Relaxed structures from a DFT study of an ordered monolayer of the thiol C12H26S (R-SH → RS* + ½ H2, R = dodecyl) on bare Au(111)

They can include metastable forms, forms that only their symmetry keeps from distorting, and reference structures, such as a clean host or a free molecule. Many lattices were held, and may come from another functional. Learned potentials proposed many of the starting structures, and made any amorphous part.

A slab (20 Au, 24 C, 50 H and 2 S atoms), relaxed in rev-vdW-DF2 with the first 10 atoms held:
96
Lattice="-1.4497 7.5328 0 -4.3491 -2.5109 0 0 0 42" pbc="T T F"
Au -4.349 -0.837 1
Au -1.45 -0.837 1
Au -2.899 1.674 1
Au -4.349 4.185 1
Au -1.45 4.185 1
Au -2.899 -1.674 3.367
Au -4.349 0.837 3.367
Au -1.45 0.837 3.367
Au -2.899 3.348 3.367
Au -1.45 5.859 3.367
Au -2.861 -0.021 5.696
Au -2.859 4.973 5.745
Au -4.363 2.502 5.795
Au -1.39 2.503 5.756
Au -5.726 5.024 5.786
Au -2.855 1.611 8.039
Au -2.858 6.7 8.048
Au -4.32 -0.871 8.192
Au -4.298 4.14 8.236
Au -1.368 4.177 8.284
S -2.873 4.399 10.267
S -4.078 -0.519 10.521
H -2.583 2.014 10.662
H -5.564 4.601 10.778
H -4.203 2.592 11.147
C -3.123 2.819 11.188
H -1.314 0.303 11.267
C -0.217 0.424 11.323
C -2.633 2.956 12.629
H -1.531 3.048 12.62
C -4.074 -2.055 12.765
H -4.419 5.538 12.759
H -2.725 0.824 13.018
H -3.025 3.89 13.072
H -1.298 5.847 13.066
H -4.428 -1.132 13.261
H -4.165 1.709 13.513
C -3.06 1.763 13.494
H -2.732 6.733 13.587
C -1.627 6.774 13.573
C -2.535 1.829 14.931
H -1.429 1.843 14.917
C -5.446 4.295 15.004
H -4.34 4.297 14.983
H -2.741 -0.29 15.325
H -2.841 2.786 15.395
H -1.311 4.688 15.384
H -4.288 -2.282 15.48
H -4.123 0.677 15.845
C -3.017 0.669 15.805
C -1.586 5.645 15.866
H -2.692 5.657 15.904
C -2.464 0.699 17.231
H -1.358 0.667 17.196
H -4.273 3.14 17.248
C -5.379 3.171 17.288
H -2.729 -1.411 17.634
H -2.72 1.666 17.705
H -1.291 3.576 17.701
H -1.285 6.652 17.756
C -2.975 -0.443 18.111
H -4.08 -0.404 18.156
C -1.537 4.546 18.173
H -2.642 4.585 18.222
H -1.307 -0.464 19.488
C -2.412 -0.419 19.532
H -4.21 2.033 19.537
C -0.965 4.584 19.589
H -4.14 5.008 19.94
H -2.653 0.551 20.007
H -1.233 2.483 20.018
H -1.208 5.558 20.055
C -2.928 -1.555 20.416
H -4.033 -1.509 20.466
H -2.577 3.5 20.54
C -1.473 3.457 20.486
H -4.137 0.956 21.838
C -3.807 5.999 21.834
H -2.703 5.957 21.783
C -0.892 3.5 21.899
H -4.066 3.894 22.225
H -2.598 -0.567 22.315
H -1.137 1.4 22.327
H -1.136 4.472 22.367
C -4.313 4.854 22.713
C -1.38 2.368 22.802
H -5.416 4.891 22.764
H -2.483 2.401 22.871
C -3.735 4.875 24.127
H -2.634 4.866 24.105
H -4.025 -0.093 24.16
C -0.777 2.421 24.204
H -1.081 3.337 24.735
H -4.066 4.003 24.714
H -4.044 5.781 24.671
H -1.091 1.56 24.817

A slab (20 Au, 24 C, 50 H and 2 S atoms), relaxed in rev-vdW-DF2 with the first 10 atoms held:
96
Lattice="-1.4497 7.5328 0 -4.3491 -2.5109 0 0 0 42" pbc="T T F"
Au -4.349 -0.837 1
Au -1.45 -0.837 1
Au -2.899 1.674 1
Au -4.349 4.185 1
Au -1.45 4.185 1
Au -2.899 -1.674 3.367
Au -4.349 0.837 3.367
Au -1.45 0.837 3.367
Au -2.899 3.348 3.367
Au -1.45 5.859 3.367
Au -2.849 -0.043 5.736
Au -4.373 2.535 5.715
Au -1.41 2.518 5.693
Au -5.765 5.037 5.8
Au -2.884 4.989 5.866
Au -2.899 1.713 7.959
Au -4.339 -0.806 8.141
Au -1.501 -0.786 8.203
Au -1.511 4.183 8.223
Au -4.35 4.121 8.286
S -4.895 0.529 10.227
S -1.615 6.986 10.271
H -2.089 1.22 10.676
H -2.577 4.803 10.774
H -2.797 2.791 11.126
C -1.879 2.181 11.169
H -3.621 6.158 11.247
C -2.581 5.781 11.272
H -0.481 1.365 12.591
C -1.417 1.955 12.608
H -1.116 5.137 12.723
C -2.078 5.683 12.704
H -2.705 0.252 12.979
H -1.166 2.921 13.081
H -3.36 3.991 13.132
H -1.874 6.69 13.111
C -2.473 1.228 13.446
H -3.421 1.799 13.421
H -4.065 5.552 13.536
C -3.119 4.976 13.574
H -1.11 0.432 14.931
C -2.048 1.021 14.902
C -2.701 4.792 15.03
H -1.766 4.201 15.076
H -3.359 -0.655 15.298
H -1.799 1.998 15.355
H -4.027 3.127 15.404
H -2.457 5.774 15.475
C -3.114 0.325 15.748
H -4.051 0.913 15.706
H -4.716 4.699 15.807
C -3.782 4.104 15.861
C -2.714 0.127 17.212
H -1.782 -0.468 17.262
C -3.402 3.899 17.325
H -2.472 3.301 17.381
H -4.05 -1.533 17.588
H -2.467 1.106 17.663
H -4.741 2.239 17.672
H -3.157 4.874 17.786
C -3.799 -0.557 18.044
H -4.729 0.042 17.991
C -4.497 3.212 18.137
H -5.426 3.811 18.078
C -3.42 -0.764 19.511
H -2.491 -1.364 19.568
C -4.128 2.998 19.604
H -3.201 2.394 19.662
H -0.42 0.093 19.855
H -1.13 3.855 19.942
H -3.173 0.211 19.97
H -3.879 3.97 20.068
C -4.518 -1.448 20.324
H -1.094 1.668 20.268
C -5.229 2.314 20.412
H -1.805 5.431 20.355
C -4.154 -1.675 21.792
H -3.938 1.478 21.93
C -4.86 2.09 21.878
H -4.68 5.252 21.851
H -2.614 6.721 22.095
H -1.876 2.963 22.203
H -3.907 -0.708 22.267
H -4.6 3.057 22.346
H -1.833 0.757 22.538
C -0.913 0.145 22.587
C -1.611 3.918 22.689
H -2.528 4.536 22.654
C -0.544 -0.107 24.049
C -1.217 3.667 24.143
H -5.416 4.324 24.127
H -4.639 0.563 24.204
H -1.339 -0.658 24.578
H -0.377 0.839 24.587
H -2.001 3.12 24.69
H -1.036 4.613 24.677

A slab (20 Au, 24 C, 50 H and 2 S atoms), relaxed in rev-vdW-DF2 with the first 10 atoms held:
96
Lattice="-1.4497 7.5328 0 -4.3491 -2.5109 0 0 0 42" pbc="T T F"
Au -4.349 -0.837 1
Au -1.45 -0.837 1
Au -2.899 1.674 1
Au -4.349 4.185 1
Au -1.45 4.185 1
Au -2.899 -1.674 3.367
Au -4.349 0.837 3.367
Au -1.45 0.837 3.367
Au -2.899 3.348 3.367
Au -1.45 5.859 3.367
Au -4.332 2.476 5.694
Au -2.844 5.002 5.725
Au -2.871 -0.063 5.767
Au -0.003 0.017 5.804
Au -1.408 2.505 5.806
Au -4.284 4.1 8.001
Au -2.989 1.591 8.074
Au -1.618 -0.887 8.184
Au -1.457 4.012 8.24
Au -4.445 -1.01 8.323
S -1.798 5.658 10.018
S -4.593 -0.344 10.63
H -2.497 1.289 10.63
H -1.309 0.095 11.177
H -3.046 3.936 11.227
C -1.616 1.147 11.283
C -2.776 4.982 11.438
H -3.702 5.583 11.507
H -1.043 4.4 12.574
H -1.374 6.132 12.599
C -2.005 1.443 12.73
C -1.863 5.139 12.653
H -2.544 2.405 12.789
H -2.748 0.667 13
H -4.598 -0.18 13.646
H -0.204 0.567 13.576
C -0.877 1.427 13.762
C -2.543 5.025 14.02
H -3.053 4.049 14.127
H -3.331 5.799 14.109
H -5.049 1.943 14.989
H -5.37 3.68 15.012
C -1.506 5.201 15.132
C -1.414 1.357 15.195
H -1.921 0.383 15.342
H -2.2 2.127 15.33
H -3.873 -1.697 16.1
H -4.23 0.034 16.15
C -0.342 1.544 16.267
C -2.046 5.08 16.555
H -2.48 4.072 16.708
H -2.878 5.797 16.703
H -4.449 2.154 17.404
H -4.918 3.857 17.466
C -5.308 2.829 17.599
C -0.866 1.394 17.697
H -1.273 0.373 17.837
H -1.721 2.083 17.85
H -3.276 -1.504 18.576
H -3.771 0.192 18.633
C -4.148 -0.843 18.757
C -1.416 5.158 19.046
H -1.772 4.121 19.195
H -2.29 5.811 19.241
H -3.78 2.327 19.847
H -4.326 4.007 19.92
C -4.664 2.961 20.06
C -4.632 -1.035 20.195
H -0.641 0.436 20.329
H -1.164 2.124 20.379
H -2.667 -1.368 21.038
H -3.204 0.315 21.103
C -3.552 -0.729 21.234
C -5.096 2.758 21.511
H -1.084 4.223 21.652
H -1.633 5.901 21.722
H -3.11 2.444 22.313
H -3.66 4.122 22.388
C -3.996 3.076 22.525
C -4.008 -0.934 22.679
H -4.357 -1.977 22.813
H -0.539 2.218 22.882
H -3.491 6.251 23.503
H -2.553 0.407 23.551
C -2.913 -0.628 23.703
C -4.435 2.864 23.974
H -4.802 1.828 24.092
H -5.302 3.517 24.189
H -2.466 2.459 24.822
H -2.952 4.169 24.904
C -3.323 3.134 24.987
C -3.371 -0.808 25.149
H -3.712 -1.841 25.333
H -4.211 -0.136 25.386
H -2.56 -0.592 25.862
H -3.67 2.984 26.021

A slab (12 Au, 12 C, 25 H and 1 S atoms), relaxed in rev-vdW-DF2 with the first 6 atoms held:
50
Lattice="0 5.0219 0 -4.3491 -2.5109 0 0 0 42" pbc="T T F"
Au -1.45 -0.837 1
Au -2.899 1.674 1
Au 0 1.674 1
Au -2.899 -1.674 3.367
Au -1.45 0.837 3.367
Au 0 3.348 3.367
Au -1.424 2.525 5.727
Au -2.888 -0.053 5.771
Au -0.043 0.035 5.774
Au -2.925 1.661 7.975
Au -1.552 -0.831 8.286
Au -0.033 1.581 8.263
S -0.621 2.982 10.241
H -2.318 1.257 10.458
C -1.926 2.036 11.13
H -2.751 2.732 11.356
H -0.469 0.792 12.118
H -2.681 -0.298 12.389
C -1.352 1.401 12.391
C -2.378 0.504 13.086
H -0.998 2.186 13.085
H -3.298 1.084 13.293
H -0.911 4.375 14.184
C -1.856 -0.105 14.386
H -3.09 3.14 14.352
C -2.849 -1.057 15.05
H -1.592 0.704 15.094
H -3.805 -0.525 15.227
H -1.382 2.863 16.199
H -3.548 1.586 16.339
C -2.344 3.385 16.371
C -3.33 2.423 17.03
H -2.113 -0.81 17.07
H -4.297 -2.08 17.185
H -1.87 1.35 18.218
H -4.032 0.062 18.34
C -2.839 1.867 18.367
C -3.831 0.909 19.024
H -2.627 2.707 19.056
H -0.454 3.937 19.152
H -2.399 -0.151 20.261
H -0.215 1.079 20.345
C -3.37 0.371 20.38
C -0.03 1.932 21.026
H -3.175 1.217 21.066
H -1.001 2.453 21.125
H -2.969 -1.629 22.322
C -3.932 -1.095 22.394
H -0.32 0.719 22.826
H -3.796 -0.264 23.106

A slab (12 Au, 12 C, 25 H and 1 S atoms), relaxed in rev-vdW-DF2 with the first 6 atoms held:
50
Lattice="0 5.0219 0 -4.3491 -2.5109 0 0 0 42" pbc="T T F"
Au -1.45 -0.837 1
Au -2.899 1.674 1
Au 0 1.674 1
Au -2.899 -1.674 3.367
Au -1.45 0.837 3.367
Au 0 3.348 3.367
Au -1.473 2.523 5.727
Au -2.861 0.03 5.778
Au -0.01 4.97 5.773
Au -4.331 -0.853 7.991
Au -2.842 1.541 8.267
Au -1.306 4.188 8.269
S -2.403 3.054 10.165
H -0.471 1.683 10.798
C -1.282 2.19 11.344
H -2.484 0.414 11.479
H -0.836 2.975 11.978
C -2.126 1.213 12.153
H -3.03 1.737 12.518
H -0.49 0.076 13.016
H -2.61 -1.196 13.407
C -1.406 0.596 13.353
H -1.069 1.393 14.043
C -2.318 -0.38 14.095
H -3.262 0.139 14.353
H -0.769 3.53 15.128
C -1.718 -0.973 15.368
H -2.915 2.247 15.374
H -1.446 -0.157 16.065
C -2.668 3.076 16.065
H -3.629 -1.432 16.268
H -1.157 1.993 17.177
H -3.307 0.694 17.371
C -2.12 2.505 17.372
C -3.082 1.535 18.055
H -1.882 3.336 18.065
H -4.05 2.045 18.229
H -1.588 0.479 19.213
H -3.733 -0.828 19.409
C -2.556 0.99 19.383
C -3.522 0.031 20.075
H -2.331 1.836 20.061
H -0.147 3.049 20.224
H -2.043 -0.998 21.267
C -3.009 -0.482 21.421
H -4.208 -2.302 21.49
C -3.988 -1.424 22.119
H -2.788 0.379 22.078
H -0.597 1.592 22.324
H -3.589 -1.787 23.079

A slab (12 Au, 12 C, 25 H and 1 S atoms), relaxed in rev-vdW-DF2 with the first 6 atoms held:
50
Lattice="0 5.0219 0 -4.3491 -2.5109 0 0 0 42" pbc="T T F"
Au -1.45 -0.837 1
Au -2.899 1.674 1
Au 0 1.674 1
Au -2.899 -1.674 3.367
Au -1.45 0.837 3.367
Au 0 3.348 3.367
Au -1.481 2.53 5.732
Au -2.871 0.043 5.773
Au -0.025 4.975 5.773
Au -0.001 1.674 7.99
Au -1.421 -0.783 8.281
Au -2.927 1.628 8.266
S -2.017 2.82 10.24
H -3.639 -0.465 10.776
H -4.293 -2.103 11.075
C -3.408 -1.454 11.203
C -2.992 -1.341 12.667
H -2.072 -0.729 12.731
H -2.084 1.722 12.723
H -3.778 -0.774 13.204
H -3.715 1.775 13.406
C -2.758 2.334 13.353
H -1.163 0.547 14.731
C -2.149 2.469 14.748
H -1.22 3.068 14.676
C -1.824 1.128 15.403
H -2.829 3.049 15.403
H -2.751 0.528 15.505
H -0.227 1.867 16.662
H -0.161 4.365 16.729
C -1.152 1.266 16.769
C -0.809 -0.075 17.414
H -1.808 1.845 17.448
H -1.734 -0.674 17.53
H -3.541 -1.858 18.653
H -3.486 0.645 18.731
C -0.119 0.059 18.771
C -4.132 1.228 19.416
H -0.764 0.645 19.453
H -0.711 3.145 19.527
H -2.48 -0.581 20.732
H -2.512 1.935 20.669
C -3.448 1.35 20.776
C -3.13 -0.001 21.414
H -4.066 -0.584 21.504
H -4.091 1.935 21.461
H -1.52 0.68 22.721
C -2.467 0.118 22.784
H -2.241 -0.871 23.213
H -3.12 0.651 23.495

A slab (28 Au, 24 C, 50 H and 2 S atoms), relaxed in rev-vdW-DF2 with the first 14 atoms held:
104
Lattice="-2.8994 10.0437 0 -4.3491 -2.5109 0 0 0 42" pbc="T T F"
Au -4.349 -0.837 1
Au -1.45 -0.837 1
Au -2.899 1.674 1
Au -4.349 4.185 1
Au -1.45 4.185 1
Au -5.799 6.696 1
Au -2.899 6.696 1
Au -2.899 -1.674 3.367
Au -4.349 0.837 3.367
Au -1.45 0.837 3.367
Au -5.799 3.348 3.367
Au -2.899 3.348 3.367
Au -4.349 5.859 3.367
Au -2.899 8.37 3.367
Au -5.766 5.009 5.708
Au -4.325 7.591 5.732
Au -2.901 -0.035 5.791
Au -0.018 0.025 5.768
Au -4.352 2.528 5.755
Au -1.401 2.559 5.785
Au -2.9 4.985 5.804
Au -2.842 1.682 8.032
Au -5.704 6.671 8.035
Au -2.855 6.743 8.06
Au -4.251 -0.782 8.299
Au -1.436 4.142 8.309
Au -4.278 4.257 8.272
Au -4.314 9.159 8.283
S -0.348 0.215 10.218
S -4.866 2.897 10.247
H -2.613 6.655 10.517
H -2.37 1.497 10.73
C -6.16 3.804 11.198
H -5.19 5.723 11.189
C -1.539 1.081 11.324
H -4.763 0.398 11.37
C -5.519 4.973 11.935
H -2.25 5.575 11.89
H -1.95 0.306 11.997
C -0.793 2.164 12.092
H -4.603 4.621 12.45
H -3.008 8.51 12.45
H -4.253 -0.79 12.578
H -2.55 3.297 12.66
H -5.438 7.543 12.898
C -6.443 5.636 12.958
H -4.847 2.183 13.11
C -1.651 2.868 13.146
C -5.738 6.796 13.66
H -2.426 7.401 13.706
C -5.214 1.457 13.861
H -2.024 2.134 13.887
H -4.792 6.426 14.104
H -0.261 0.325 14.325
H -4.304 1.018 14.311
H -2.583 5.125 14.505
H -2.613 -0.677 14.63
H -4.875 4.035 14.83
C -6.56 7.479 14.751
C -1.655 4.704 14.942
C -2.896 -1.416 15.408
H -6.849 6.737 15.519
C -5.198 3.311 15.603
H -1.99 3.983 15.715
H -4.836 8.242 15.809
H -4.264 2.887 16.02
H -4.619 -0.322 16.141
H -2.597 1.173 16.349
H -2.546 6.974 16.303
C -3.655 -0.706 16.528
H -4.847 5.906 16.551
C -5.949 4.052 16.707
C -2.856 0.442 17.142
H -3.918 -1.436 17.316
C -5.129 5.178 17.336
H -1.887 0.054 17.515
H -1.9 5.843 17.495
H -4.174 4.765 17.715
H -4.549 1.555 17.912
H -2.519 3.039 18.083
H -6.814 6.308 18.09
C -3.58 1.164 18.278
H -4.767 7.769 18.3
C -5.853 5.905 18.467
C -2.762 2.306 18.877
H -3.832 0.437 19.073
C -5.033 7.036 19.086
H -1.788 1.912 19.227
H -6.125 5.177 19.257
H -4.072 6.632 19.457
H -4.427 3.427 19.68
H -3.82 -1.897 19.854
H -2.35 4.892 19.865
C -3.461 3.022 20.033
H -1.773 -0.403 20.081
C -5.755 7.752 20.227
C -2.617 4.145 20.632
C -2.038 -1.157 20.84
H -3.71 2.285 20.818
H -1.674 3.751 21.047
H -6.013 7.016 21.01
H -3.994 8.51 21.269
H -3.148 4.67 21.441
H -2.592 -0.646 21.644

A slab (28 Au, 24 C, 50 H and 2 S atoms), relaxed in rev-vdW-DF2 with the first 14 atoms held:
104
Lattice="-2.8994 10.0437 0 -4.3491 -2.5109 0 0 0 42" pbc="T T F"
Au -4.349 -0.837 1
Au -1.45 -0.837 1
Au -2.899 1.674 1
Au -4.349 4.185 1
Au -1.45 4.185 1
Au -5.799 6.696 1
Au -2.899 6.696 1
Au -2.899 -1.674 3.367
Au -4.349 0.837 3.367
Au -1.45 0.837 3.367
Au -5.799 3.348 3.367
Au -2.899 3.348 3.367
Au -4.349 5.859 3.367
Au -2.899 8.37 3.367
Au -1.44 2.522 5.723
Au -4.359 2.556 5.709
Au -5.789 5.042 5.74
Au -2.919 -0.007 5.789
Au -0.012 0.031 5.755
Au -2.917 5.069 5.815
Au -4.298 7.605 5.795
Au -2.948 1.754 8.082
Au -1.436 4.148 8.096
Au -5.729 6.777 8.052
Au -4.318 -0.752 8.24
Au -4.275 4.289 8.176
Au -1.496 -0.73 8.296
Au -2.912 6.895 8.265
S -5.642 3.628 10.126
S -0.442 0.408 10.254
H -2.205 2.057 10.697
H -4.656 6.536 10.713
H -4.426 0.738 11.118
C -1.417 1.57 11.299
H -3.69 4.284 11.359
C -4.761 4.516 11.494
C -4.972 6.012 11.636
H -6.044 6.236 11.776
C -4.799 0.067 11.916
H -1.901 0.949 12.072
H -3.916 -0.482 12.297
H -4.073 8.609 12.29
H -5.115 4.001 12.404
H -3.084 6.311 12.637
H -1.862 4.047 12.661
C -4.156 6.512 12.832
H -3.846 2.387 13.021
C -1.055 3.399 13.055
C -4.332 7.99 13.171
H -5.399 8.192 13.394
H -4.42 5.912 13.727
C -4.358 1.748 13.762
H -1.531 2.724 13.791
H -0.499 0.479 14.016
H -2.407 8.209 14.134
H -3.568 1.091 14.178
C -3.474 8.387 14.373
H -5.77 3.223 14.483
C -0.751 -0.215 14.841
H -3.475 4.204 14.783
C -4.936 2.611 14.882
H -1.819 -0.036 15.079
H -3.709 7.708 15.218
C -3.913 3.531 15.544
H -5.392 1.957 15.649
H -4.247 -0.247 15.799
H -6.079 7.507 15.822
H -3.067 2.927 15.928
C -4.251 -2.394 16.067
H -5.367 4.942 16.299
C -4.466 -0.979 16.6
H -3.13 6.027 16.601
C -4.507 4.358 16.683
H -1.188 1.668 16.854
H -3.027 9.431 16.87
C -3.514 5.308 17.349
H -4.927 3.676 17.446
H -2.542 -0.79 17.575
H -3.614 1.49 17.584
H -2.629 4.736 17.693
C -3.613 -0.658 17.827
H -5.008 6.628 18.18
C -3.838 0.75 18.375
C -4.12 6.066 18.529
H -2.787 7.77 18.474
H -3.831 -1.399 18.622
H -4.911 0.88 18.62
C -3.153 7.031 19.212
H -4.497 5.34 19.272
H -1.928 0.941 19.371
H -2.993 3.238 19.394
C -3 1.067 19.614
H -2.257 6.475 19.551
H -4.689 8.285 20.059
C -3.244 2.477 20.151
H -6.857 7.025 20.343
H -3.223 0.325 20.403
H -4.304 2.618 20.421
C -3.778 7.763 20.399
H -2.64 2.684 21.048
H -4.114 7.022 21.146
C -2.836 8.766 21.059
H -6.279 5.758 21.442
H -3.319 9.278 21.905

A slab (28 Au, 24 C, 50 H and 2 S atoms), relaxed in rev-vdW-DF2 with the first 14 atoms held:
104
Lattice="-2.8994 10.0437 0 -4.3491 -2.5109 0 0 0 42" pbc="T T F"
Au -4.349 -0.837 1
Au -1.45 -0.837 1
Au -2.899 1.674 1
Au -4.349 4.185 1
Au -1.45 4.185 1
Au -5.799 6.696 1
Au -2.899 6.696 1
Au -2.899 -1.674 3.367
Au -4.349 0.837 3.367
Au -1.45 0.837 3.367
Au -5.799 3.348 3.367
Au -2.899 3.348 3.367
Au -4.349 5.859 3.367
Au -2.899 8.37 3.367
Au -2.842 0.006 5.735
Au -1.447 2.56 5.708
Au -4.381 2.542 5.802
Au -2.89 5.027 5.758
Au -5.737 5.052 5.787
Au -7.243 7.522 5.768
Au -4.382 7.56 5.785
Au -4.332 -0.709 8.035
Au -2.875 6.771 8.031
Au -2.847 1.717 8.068
Au -1.483 -0.757 8.281
Au -4.388 4.243 8.323
Au -1.372 4.243 8.261
Au -5.719 6.783 8.291
S -2.897 9.668 10.217
S -2.814 4.413 10.256
H -2.758 1.98 10.582
H -2.72 7.284 10.752
H -4.808 0.204 11.084
C -2.602 2.862 11.23
H -4.889 5.839 11.322
C -2.681 8.22 11.334
C -1.222 2.853 11.875
H -3.405 2.875 11.988
H -3.543 8.235 12.026
C -5.705 5.869 12.065
H -5.376 1.336 12.325
H -1.231 0.78 12.512
H -5.666 6.871 12.531
H -5.509 3.799 12.675
H -3.254 -0.85 12.77
C -1.052 1.78 12.951
H -3.302 4.965 13.026
C -5.452 4.805 13.135
C -4.004 -0.675 13.568
H -1.814 1.918 13.742
C -4.091 5.003 13.801
H -3.814 0.354 13.935
H -6.253 4.837 13.9
H -4.04 6.027 14.22
H -6.848 7.35 14.365
H -3.872 2.965 14.508
H -4.522 8.328 14.503
C -3.774 -1.658 14.715
H -1.626 4.082 14.701
C -3.778 3.996 14.905
C -5.269 8.5 15.304
H -4.523 -1.48 15.51
C -2.384 4.187 15.501
H -2.202 -0.502 15.644
H -4.538 4.077 15.707
H -2.285 5.226 15.87
H -5.157 6.5 16.132
H -2.847 7.524 16.226
H -2.183 2.175 16.274
H -4.263 0.757 16.406
C -4.996 7.544 16.464
C -2.065 3.216 16.635
C -3.587 7.687 17.035
C -5.011 0.886 17.212
H -5.737 7.72 17.267
H -2.813 3.337 17.444
H -3.434 8.732 17.37
H -4.892 1.928 17.566
H -3.434 5.691 17.855
H -0.478 1.39 17.998
H -5.489 4.216 17.967
H -2.548 -0.02 18.125
C -3.292 6.735 18.192
C -4.699 -0.079 18.355
C -6.237 4.386 18.768
C -3.296 0.091 18.934
H -4.035 6.894 18.996
H -6.09 5.434 19.095
H -1.096 2.564 19.162
H -3.179 1.124 19.313
H -1.739 4.912 19.609
H -3.775 3.449 19.737
H -5.989 8.115 19.674
C -5.947 3.447 19.938
H -3.708 9.242 19.853
C -2.978 -0.897 20.056
C -4.542 3.622 20.51
C -1.579 -0.709 20.637
H -2.347 6.13 20.733
H -3.731 -0.79 20.858
H -4.395 4.645 20.894
H -1.469 0.291 21.085
H -4.348 2.921 21.337
H -4.254 8.591 21.417
